Relaxed structures from a DFT study of N on O's site next to W on Hf's site in HfZrO4 (Pc); polar orthorhombic phase, Hf and Zr in alternate (001) planes, on the O site with 2 Hf at 2.04 to 2.13 Å and 1 Zr at 2.17 Å

They can include metastable forms, forms that only their symmetry keeps from distorting, and reference structures, such as a clean host or a free molecule. Many lattices were held, and may come from another functional. Learned potentials proposed many of the starting structures, and made any amorphous part.

A supercell with the defect (23 Hf, 1 N, 95 O, 1 W and 24 Zr atoms, charge +1), relaxed in r2SCAN:
144
Lattice="-5.2731 -10.1022 5.0861 -5.25 5.0511 -10.1482 5.2808 -5.0511 -10.1641" pbc="T T T"
Zr -0.111 -1.159 -17.822
O -1.396 -4.877 -16.468
O -1.38 0.118 -16.484
N -0.651 -2.378 -15.895
Hf -2.441 -6.229 -15.234
W 0.168 -3.794 -15.246
Hf -2.478 -1.16 -15.201
O -3.783 -5.215 -13.958
O -1.098 -4.788 -14.03
O -1.181 0.185 -13.966
O -3.819 -0.182 -13.949
O 0.667 -2.937 -13.516
O -4.532 -7.919 -13.431
O -1.905 -7.176 -13.419
O -4.557 -2.871 -13.421
O -1.945 -2.135 -13.38
Zr -2.752 -8.898 -12.689
Zr -5.4 -6.236 -12.685
Zr -0.102 -6.23 -12.702
Zr 2.521 -3.889 -12.703
Zr -2.776 -3.84 -12.668
Zr -0.144 -1.175 -12.687
Zr -2.765 1.194 -12.677
O -4.019 -10.331 -11.402
O -1.387 -9.911 -11.408
O -4.029 -5.243 -11.402
O 1.246 -5.236 -11.402
O -1.388 -4.867 -11.441
O 3.872 -4.868 -11.417
O -4.025 -0.189 -11.382
O -1.384 0.183 -11.41
O -3.342 -7.92 -10.873
O -5.988 -7.28 -10.887
O -0.704 -7.247 -10.884
O -3.352 -2.855 -10.863
O 1.895 -2.83 -10.937
O -5.987 -2.205 -10.864
O -0.719 -2.206 -10.889
O -3.341 2.201 -10.871
Hf -5.071 -8.942 -10.151
Hf 0.193 -8.923 -10.156
Hf -2.435 -6.227 -10.166
Hf 2.822 -6.227 -10.156
Hf 0.194 -3.875 -10.158
Hf -2.428 -11.265 -10.14
Hf -5.082 -3.885 -10.146
Hf -2.443 -1.172 -10.149
Hf -5.071 1.175 -10.133
O -3.83 -10.309 -8.877
O -1.193 -9.924 -8.893
O -3.819 -5.246 -8.887
O 1.453 -5.233 -8.884
O -6.452 -4.871 -8.878
O -1.189 -4.869 -8.905
O 4.081 -4.849 -8.903
O -6.449 0.189 -8.865
O -1.194 0.197 -8.883
O -3.81 -0.196 -8.843
O -4.561 -7.939 -8.354
O 0.715 -7.926 -8.353
O -1.922 -7.227 -8.358
O 0.719 -2.877 -8.362
O -1.915 -2.179 -8.361
O -4.531 2.192 -8.352
O -1.938 -12.277 -8.34
O -7.186 -7.224 -8.338
O 3.356 -7.217 -8.344
O -4.564 -2.884 -8.349
O -7.191 -2.165 -8.331
Zr -0.141 -11.287 -7.61
Zr -2.779 -8.913 -7.608
Zr 2.491 -8.913 -7.615
Zr -5.4 -6.239 -7.603
Zr -0.145 -6.235 -7.618
Zr -8.037 -3.871 -7.606
Zr -2.778 -3.867 -7.624
Zr 2.495 -3.865 -7.606
Zr -5.419 -1.198 -7.596
Zr -0.146 -1.189 -7.614
Zr -2.767 1.195 -7.602
O -4.043 -10.282 -6.326
O 1.226 -10.283 -6.331
O -1.407 -9.914 -6.33
O -9.293 -5.232 -6.314
O -4.03 -5.224 -6.326
O 1.222 -5.239 -6.323
O -6.664 -4.863 -6.322
O -1.408 -4.858 -6.333
O -4.154 -0.048 -6.287
O -1.437 0.158 -6.328
O -0.726 -12.3 -5.801
O -3.358 -7.895 -5.801
O 1.923 -7.894 -5.799
O -5.987 -7.245 -5.781
O -0.719 -7.249 -5.801
O 1.916 -2.864 -5.797
O -8.62 -2.843 -5.793
O -3.38 -2.796 -5.835
O -5.994 -2.202 -5.786
O -0.716 -2.205 -5.796
O -3.349 2.131 -5.677
Hf 0.187 -13.966 -5.085
Hf -2.457 -11.276 -5.081
Hf -5.081 -8.924 -5.065
Hf 0.18 -8.925 -5.074
Hf -7.713 -6.22 -5.067
Hf -2.447 -6.225 -5.075
Hf -5.082 -3.876 -5.075
Hf 0.174 -3.878 -5.074
Hf -2.438 -1.187 -5.043
O -3.827 -10.286 -3.806
O -1.188 -9.92 -3.81
O -9.093 -5.222 -3.798
O -3.829 -5.237 -3.809
O -6.464 -4.851 -3.802
O -1.198 -4.87 -3.805
O -3.8 -0.22 -3.784
O -1.177 0.178 -3.802
O -1.932 -12.282 -3.283
O -4.569 -7.929 -3.26
O -1.937 -7.225 -3.269
O -4.555 -2.883 -3.27
O 0.706 -2.883 -3.27
O -1.913 -2.188 -3.271
O -7.209 -7.209 -3.246
Zr -2.785 -8.917 -2.527
Zr -5.413 -6.23 -2.53
Zr -0.158 -6.237 -2.521
Zr -2.78 -3.878 -2.526
Zr -0.133 -1.193 -2.526
O -1.414 -9.928 -1.25
O -4.054 -10.291 -1.245
O -4.043 -5.241 -1.244
O -1.409 -4.863 -1.241
O -3.367 -7.903 -0.709
O -6.021 -7.269 -0.725
O -3.356 -2.852 -0.715
O -0.72 -2.196 -0.703
Hf -2.459 -11.283 0.006
Hf -5.091 -8.93 0.01
Hf -2.461 -6.225 0.01
O -3.83 -10.293 1.274
O -3.836 -5.233 1.276
O -4.575 -7.931 1.809
